Relaxed structures from a DFT study of AlCl2 adsorbed on Ni(111)

They can include metastable forms and reference structures, such as a clean host or a free molecule. Learned potentials proposed many of the starting structures, and made any amorphous part.

A slab (AlCl2Ni64, net moment 38.9 μB), relaxed in rev-vdW-DF2 with the first 32 atoms held:
67
Lattice="9.8909 0 0 -4.9455 8.5658 0 0 0 22.5" pbc="T T F"
Ni 0 0 6
Ni 2.473 0 6
Ni 4.946 0 6
Ni 7.418 0 6
Ni -1.236 2.141 6
Ni 1.236 2.141 6
Ni 3.709 2.141 6
Ni 6.182 2.141 6
Ni -2.473 4.283 6
Ni 0 4.283 6
Ni 2.473 4.283 6
Ni 4.946 4.283 6
Ni -3.709 6.424 6
Ni -1.236 6.424 6
Ni 1.236 6.424 6
Ni 3.709 6.424 6
Ni 0 1.428 8.019
Ni 2.473 1.428 8.019
Ni 4.946 1.428 8.019
Ni 7.418 1.428 8.019
Ni -1.236 3.569 8.019
Ni 1.236 3.569 8.019
Ni 3.709 3.569 8.019
Ni 6.182 3.569 8.019
Ni -2.473 5.71 8.019
Ni 0 5.71 8.019
Ni 2.473 5.71 8.019
Ni 4.946 5.71 8.019
Ni -3.709 7.852 8.019
Ni -1.236 7.852 8.019
Ni 1.236 7.852 8.019
Ni 3.709 7.852 8.019
Ni 1.243 0.709 10.034
Ni 3.714 0.709 10.03
Ni 6.185 0.71 10.034
Ni 8.659 0.717 10.04
Ni 0.001 2.845 10.018
Ni 7.427 2.845 10.018
Ni 2.475 2.853 10.032
Ni 4.953 2.853 10.033
Ni -1.232 5.006 10.038
Ni 1.243 4.998 10.019
Ni 3.713 4.995 10.034
Ni 6.183 4.999 10.018
Ni 2.474 7.139 10.034
Ni 4.953 7.139 10.034
Ni -2.457 7.126 10.058
Ni -0.007 7.126 10.059
Ni 0.001 0.004 12.033
Ni 2.471 0.009 12.025
Ni 4.955 0.009 12.024
Ni 7.426 0.004 12.033
Ni 1.242 2.138 12.035
Ni 3.714 2.142 12.028
Ni 6.186 2.138 12.036
Ni 0.042 4.26 11.997
Ni 2.482 4.28 12.03
Ni 4.945 4.28 12.029
Ni 7.388 4.261 11.995
Ni 1.261 6.417 12.025
Ni 3.713 6.426 12.032
Ni 6.166 6.418 12.024
Ni -1.232 2.156 12.062
Ni -1.232 6.42 12.173
Al -1.231 4.18 13.982
Cl -1.235 6.366 14.528
Cl -1.239 3.001 15.728

A slab (AlCl2Ni64, net moment 38.9 μB), relaxed in rev-vdW-DF2 with the first 32 atoms held:
67
Lattice="9.8909 0 0 -4.9455 8.5658 0 0 0 22.5" pbc="T T F"
Ni 0 0 6
Ni 2.473 0 6
Ni 4.946 0 6
Ni 7.418 0 6
Ni -1.236 2.141 6
Ni 1.236 2.141 6
Ni 3.709 2.141 6
Ni 6.182 2.141 6
Ni -2.473 4.283 6
Ni 0 4.283 6
Ni 2.473 4.283 6
Ni 4.946 4.283 6
Ni -3.709 6.424 6
Ni -1.236 6.424 6
Ni 1.236 6.424 6
Ni 3.709 6.424 6
Ni 0 1.428 8.019
Ni 2.473 1.428 8.019
Ni 4.946 1.428 8.019
Ni 7.418 1.428 8.019
Ni -1.236 3.569 8.019
Ni 1.236 3.569 8.019
Ni 3.709 3.569 8.019
Ni 6.182 3.569 8.019
Ni -2.473 5.71 8.019
Ni 0 5.71 8.019
Ni 2.473 5.71 8.019
Ni 4.946 5.71 8.019
Ni -3.709 7.852 8.019
Ni -1.236 7.852 8.019
Ni 1.236 7.852 8.019
Ni 3.709 7.852 8.019
Ni 1.237 0.715 10.034
Ni 3.716 0.715 10.034
Ni 0.003 2.852 10.034
Ni 2.478 2.86 10.04
Ni 4.952 2.851 10.034
Ni 7.423 2.852 10.03
Ni -1.229 4.996 10.032
Ni 1.245 4.988 10.018
Ni 3.71 4.988 10.018
Ni 6.184 4.996 10.032
Ni -2.468 7.138 10.034
Ni 0.002 7.141 10.018
Ni 2.477 7.149 10.039
Ni 4.952 7.14 10.019
Ni 6.197 0.703 10.057
Ni 8.648 0.703 10.058
Ni 2.477 0.003 12.032
Ni 1.244 2.147 12.033
Ni 3.71 2.147 12.033
Ni -1.225 2.153 12.023
Ni 6.18 2.153 12.024
Ni -2.468 4.285 12.028
Ni 0.004 4.282 12.035
Ni 4.951 4.282 12.035
Ni -3.7 6.423 12.03
Ni -1.236 6.423 12.03
Ni 1.207 6.405 11.998
Ni 3.75 6.404 11.998
Ni -4.92 8.56 12.024
Ni -0.016 8.56 12.023
Ni 2.477 4.299 12.061
Ni 7.423 0 12.171
Al 2.48 6.384 13.984
Cl 7.426 0.004 14.528
Cl 2.477 5.205 15.729

A slab (AlCl2Ni64, net moment 38.6 μB), relaxed in rev-vdW-DF2 with the first 32 atoms held:
67
Lattice="9.8909 0 0 -4.9455 8.5658 0 0 0 22.5" pbc="T T F"
Ni 0 0 6
Ni 2.473 0 6
Ni 4.946 0 6
Ni 7.418 0 6
Ni -1.236 2.141 6
Ni 1.236 2.141 6
Ni 3.709 2.141 6
Ni 6.182 2.141 6
Ni -2.473 4.283 6
Ni 0 4.283 6
Ni 2.473 4.283 6
Ni 4.946 4.283 6
Ni -3.709 6.424 6
Ni -1.236 6.424 6
Ni 1.236 6.424 6
Ni 3.709 6.424 6
Ni 0 1.428 8.019
Ni 2.473 1.428 8.019
Ni 4.946 1.428 8.019
Ni 7.418 1.428 8.019
Ni -1.236 3.569 8.019
Ni 1.236 3.569 8.019
Ni 3.709 3.569 8.019
Ni 6.182 3.569 8.019
Ni -2.473 5.71 8.019
Ni 0 5.71 8.019
Ni 2.473 5.71 8.019
Ni 4.946 5.71 8.019
Ni -3.709 7.852 8.019
Ni -1.236 7.852 8.019
Ni 1.236 7.852 8.019
Ni 3.709 7.852 8.019
Ni 3.716 0.712 10.027
Ni 8.66 0.707 10.042
Ni 0.01 2.848 10.022
Ni 2.476 2.849 10.02
Ni 4.947 2.854 10.025
Ni 7.424 2.852 10.028
Ni -1.233 4.999 10.024
Ni 1.245 4.994 10.012
Ni 6.185 4.994 10.03
Ni -2.466 7.136 10.035
Ni 0.002 7.135 10.024
Ni 2.482 7.135 10.043
Ni 4.945 7.138 10.048
Ni 1.229 0.708 10.061
Ni 6.202 0.699 10.055
Ni 3.715 5.018 10.052
Ni 3.718 2.135 12.028
Ni -1.235 2.17 12.014
Ni 1.254 2.156 12.044
Ni 6.175 2.151 12.024
Ni -2.471 4.279 12.03
Ni -0.025 4.263 12.018
Ni 2.501 4.25 12.022
Ni 4.96 4.263 12.028
Ni -3.671 6.401 12.018
Ni -1.228 6.417 12.046
Ni 1.214 6.421 12.019
Ni -2.445 8.565 12.029
Ni -0.009 8.563 12.027
Ni 0.059 0.023 12.082
Ni 7.381 0.023 12.085
Ni 3.718 6.373 12.105
Cl 3.743 7.901 13.818
Al 1.213 4.913 13.868
Cl 1.273 4.982 15.961

A slab (AlCl2Ni64, net moment 38.9 μB), relaxed in rev-vdW-DF2 with the first 32 atoms held:
67
Lattice="9.8909 0 0 -4.9455 8.5658 0 0 0 22.5" pbc="T T F"
Ni 0 0 6
Ni 2.473 0 6
Ni 4.946 0 6
Ni 7.418 0 6
Ni -1.236 2.141 6
Ni 1.236 2.141 6
Ni 3.709 2.141 6
Ni 6.182 2.141 6
Ni -2.473 4.283 6
Ni 0 4.283 6
Ni 2.473 4.283 6
Ni 4.946 4.283 6
Ni -3.709 6.424 6
Ni -1.236 6.424 6
Ni 1.236 6.424 6
Ni 3.709 6.424 6
Ni 0 1.428 8.019
Ni 2.473 1.428 8.019
Ni 4.946 1.428 8.019
Ni 7.418 1.428 8.019
Ni -1.236 3.569 8.019
Ni 1.236 3.569 8.019
Ni 3.709 3.569 8.019
Ni 6.182 3.569 8.019
Ni -2.473 5.71 8.019
Ni 0 5.71 8.019
Ni 2.473 5.71 8.019
Ni 4.946 5.71 8.019
Ni -3.709 7.852 8.019
Ni -1.236 7.852 8.019
Ni 1.236 7.852 8.019
Ni 3.709 7.852 8.019
Ni 1.243 0.725 10.047
Ni 3.714 0.711 10.033
Ni 6.193 0.712 10.04
Ni 8.659 0.711 10.012
Ni 0.018 2.847 10.048
Ni 4.948 2.851 10.035
Ni 7.416 2.858 10.012
Ni -1.23 4.989 10.031
Ni 1.241 4.995 10.033
Ni 3.711 4.994 10.036
Ni 6.186 4.994 10.032
Ni -2.471 7.139 10.03
Ni 0.006 7.137 10.033
Ni 2.481 7.142 10.04
Ni 4.951 7.127 10.013
Ni 2.466 2.846 10.059
Ni 3.729 2.136 12.027
Ni 6.186 2.146 12.036
Ni 8.627 2.154 11.993
Ni -2.471 4.282 12.027
Ni -0.002 4.297 12.025
Ni 2.481 4.293 12.026
Ni 4.951 4.282 12.032
Ni -3.705 6.42 12.026
Ni -1.23 6.423 12.028
Ni 1.246 6.432 12.031
Ni 3.72 6.418 12.038
Ni -2.456 8.548 12.024
Ni 4.947 8.53 11.995
Ni 0.016 8.562 12.031
Ni 7.439 0.006 12.067
Ni 1.241 2.139 12.173
Al 9.16 1.008 13.985
Cl 1.18 2.08 14.525
Cl 8.139 0.436 15.736
